Relaxed structures: CaYNi2As2

One point defect at a time was put into CaYNi2As2: Y-on-Ca antisite; Ca-on-As antisite; Y vacancy. The perfect cell has 36 atoms. Its lattice was held, and the atoms relaxed.

CaYNi2As2 (P63/mmc), relaxed in r2SCAN:
{"group": "P6_3/mmc", "cell": {"a": 4.012, "c": 16.128}, "sites": [["As", "4f", "1/3", "2/3", 0.6257], ["Ca", "2a", 0, 0, 0], ["Ni", "4f", "1/3", "2/3", 0.1347], ["Y", "2b", 0, 0, 0.25]]}

CaYNi2As2 (P63/mmc), relaxed in PBEsol:
{"group": "P6_3/mmc", "cell": {"a": 3.993, "c": 15.869}, "sites": [["As", "4f", "1/3", "2/3", 0.6262], ["Ca", "2a", 0, 0, 0], ["Ni", "4f", "1/3", "2/3", 0.134], ["Y", "2b", 0, 0, 0.25]]}

CaYNi2As2 (P63/mmc), relaxed in r2SCAN+rVV10:
{"group": "P6_3/mmc", "cell": {"a": 4.002, "c": 16.021}, "sites": [["As", "4f", "1/3", "2/3", 0.6254], ["Ca", "2a", 0, 0, 0], ["Ni", "4f", "1/3", "2/3", 0.1345], ["Y", "2b", 0, 0, 0.25]]}

A neutral Y-on-Ca antisite in CaYNi2As2 (P63/mmc), 36-atom cell, relaxed in r2SCAN:
{"group": "P-31m", "cell": {"a": 6.948, "c": 16.128}, "sites": [["As", "6k", 0, 0.333, 0.877], ["As", "6k", 0, 0.3336, 0.627], ["Ca", "1b", 0, 0, 0.5], ["Ca", "2c", "1/3", "2/3", 0], ["Ca", "2d", "1/3", "2/3", 0.5], ["Ni", "6k", 0, 0.3321, 0.1316], ["Ni", "6k", 0, 0.3332, 0.3631], ["Y", "1a", 0, 0, 0], ["Y", "2e", 0, 0, 0.2489], ["Y", "4h", "1/3", "2/3", 0.2477]]}

A neutral Y-on-Ca antisite in CaYNi2As2 (P63/mmc), 36-atom cell, relaxed in PBEsol:
{"group": "P-31m", "cell": {"a": 6.915, "c": 15.869}, "sites": [["As", "6k", 0, 0.3332, 0.8768], ["As", "6k", 0, 0.3336, 0.6275], ["Ca", "1b", 0, 0, 0.5], ["Ca", "2c", "1/3", "2/3", 0], ["Ca", "2d", "1/3", "2/3", 0.5], ["Ni", "6k", 0, 0.3321, 0.1312], ["Ni", "6k", 0, 0.3332, 0.3635], ["Y", "1a", 0, 0, 0], ["Y", "2e", 0, 0, 0.2486], ["Y", "4h", "1/3", "2/3", 0.2475]]}

A neutral Y-on-Ca antisite in CaYNi2As2 (P63/mmc), 36-atom cell, relaxed in r2SCAN+rVV10:
{"group": "P-31m", "cell": {"a": 6.931, "c": 16.021}, "sites": [["As", "6k", 0, 0.3331, 0.8771], ["As", "6k", 0, 0.3336, 0.6268], ["Ca", "1b", 0, 0, 0.5], ["Ca", "2c", "1/3", "2/3", 0], ["Ca", "2d", "1/3", "2/3", 0.5], ["Ni", "6k", 0, 0.3321, 0.1316], ["Ni", "6k", 0, 0.3332, 0.3633], ["Y", "1a", 0, 0, 0], ["Y", "2e", 0, 0, 0.2489], ["Y", "4h", "1/3", "2/3", 0.2477]]}

A neutral Ca-on-As antisite in CaYNi2As2 (P63/mmc), 36-atom cell, relaxed in r2SCAN:
{"group": "P31m", "cell": {"a": 6.948, "c": 16.128}, "sites": [["As", "1a", 0, 0, 0.8736], ["As", "2b", "1/3", "2/3", 0.6238], ["As", "2b", "1/3", "2/3", 0.8804], ["As", "3c", 0, 0.3274, 0.3703], ["As", "3c", 0, 0.3332, 0.1254], ["Ca", "1a", 0, 0, 0.6018], ["Ca", "3c", 0, 0.6289, 0.4892], ["Ca", "3c", 0, 0.6663, 0.0015], ["Ni", "1a", 0, 0, 0.1344], ["Ni", "1a", 0, 0, 0.3815], ["Ni", "2b", "1/3", "2/3", 0.1365], ["Ni", "2b", "1/3", "2/3", 0.3605], ["Ni", "3c", 0, 0.3315, 0.8646], ["Ni", "3c", 0, 0.3554, 0.6439], ["Y", "3c", 0, 0.6577, 0.7595], ["Y", "3c", 0, 0.6684, 0.2478]]}

A neutral Ca-on-As antisite in CaYNi2As2 (P63/mmc), 36-atom cell, relaxed in PBEsol:
{"group": "P31m", "cell": {"a": 6.915, "c": 15.869}, "sites": [["As", "1a", 0, 0, 0.872], ["As", "2b", "1/3", "2/3", 0.6243], ["As", "2b", "1/3", "2/3", 0.8803], ["As", "3c", 0, 0.3273, 0.3703], ["As", "3c", 0, 0.3332, 0.1255], ["Ca", "1a", 0, 0, 0.6005], ["Ca", "3c", 0, 0.6275, 0.4905], ["Ca", "3c", 0, 0.6664, 0.0011], ["Ni", "1a", 0, 0, 0.1334], ["Ni", "1a", 0, 0, 0.3812], ["Ni", "2b", "1/3", "2/3", 0.1361], ["Ni", "2b", "1/3", "2/3", 0.3607], ["Ni", "3c", 0, 0.3315, 0.8641], ["Ni", "3c", 0, 0.3522, 0.6452], ["Y", "3c", 0, 0.657, 0.7585], ["Y", "3c", 0, 0.6688, 0.2481]]}

A neutral Ca-on-As antisite in CaYNi2As2 (P63/mmc), 36-atom cell, relaxed in r2SCAN+rVV10:
{"group": "P31m", "cell": {"a": 6.931, "c": 16.021}, "sites": [["As", "1a", 0, 0, 0.8738], ["As", "2b", "1/3", "2/3", 0.6239], ["As", "2b", "1/3", "2/3", 0.8803], ["As", "3c", 0, 0.3271, 0.3707], ["As", "3c", 0, 0.3332, 0.1252], ["Ca", "1a", 0, 0, 0.5989], ["Ca", "3c", 0, 0.6278, 0.49], ["Ca", "3c", 0, 0.6662, 0.0014], ["Ni", "1a", 0, 0, 0.1341], ["Ni", "1a", 0, 0, 0.3823], ["Ni", "2b", "1/3", "2/3", 0.1365], ["Ni", "2b", "1/3", "2/3", 0.3608], ["Ni", "3c", 0, 0.3316, 0.8645], ["Ni", "3c", 0, 0.3531, 0.6441], ["Y", "3c", 0, 0.6585, 0.7588], ["Y", "3c", 0, 0.6686, 0.248]]}

A neutral Y vacancy in CaYNi2As2 (P63/mmc), 36-atom cell, relaxed in r2SCAN:
{"group": "P-62m", "cell": {"a": 6.948, "c": 16.128}, "sites": [["As", "6i", 0, 0.333, 0.376], ["As", "6i", 0, 0.6651, 0.1224], ["Ca", "2e", 0, 0, 0.2466], ["Ca", "4h", "1/3", "2/3", 0.2487], ["Ni", "6i", 0, 0.3317, 0.1157], ["Ni", "6i", 0, 0.6665, 0.3828], ["Y", "1b", 0, 0, 0.5], ["Y", "2c", "1/3", "2/3", 0], ["Y", "2d", "1/3", "2/3", 0.5]]}

A neutral Y vacancy in CaYNi2As2 (P63/mmc), 36-atom cell, relaxed in PBEsol:
{"group": "P-62m", "cell": {"a": 6.915, "c": 15.869}, "sites": [["As", "6i", 0, 0.333, 0.3763], ["As", "6i", 0, 0.6686, 0.1206], ["Ca", "2e", 0, 0, 0.2463], ["Ca", "4h", "1/3", "2/3", 0.2482], ["Ni", "6i", 0, 0.3343, 0.1158], ["Ni", "6i", 0, 0.6665, 0.3816], ["Y", "1b", 0, 0, 0.5], ["Y", "2c", "1/3", "2/3", 0], ["Y", "2d", "1/3", "2/3", 0.5]]}

A neutral Y vacancy in CaYNi2As2 (P63/mmc), 36-atom cell, relaxed in r2SCAN+rVV10:
{"group": "P-62m", "cell": {"a": 6.931, "c": 16.021}, "sites": [["As", "6i", 0, 0.333, 0.3757], ["As", "6i", 0, 0.6654, 0.1223], ["Ca", "2e", 0, 0, 0.2465], ["Ca", "4h", "1/3", "2/3", 0.2486], ["Ni", "6i", 0, 0.3316, 0.1154], ["Ni", "6i", 0, 0.6665, 0.3825], ["Y", "1b", 0, 0, 0.5], ["Y", "2c", "1/3", "2/3", 0], ["Y", "2d", "1/3", "2/3", 0.5]]}
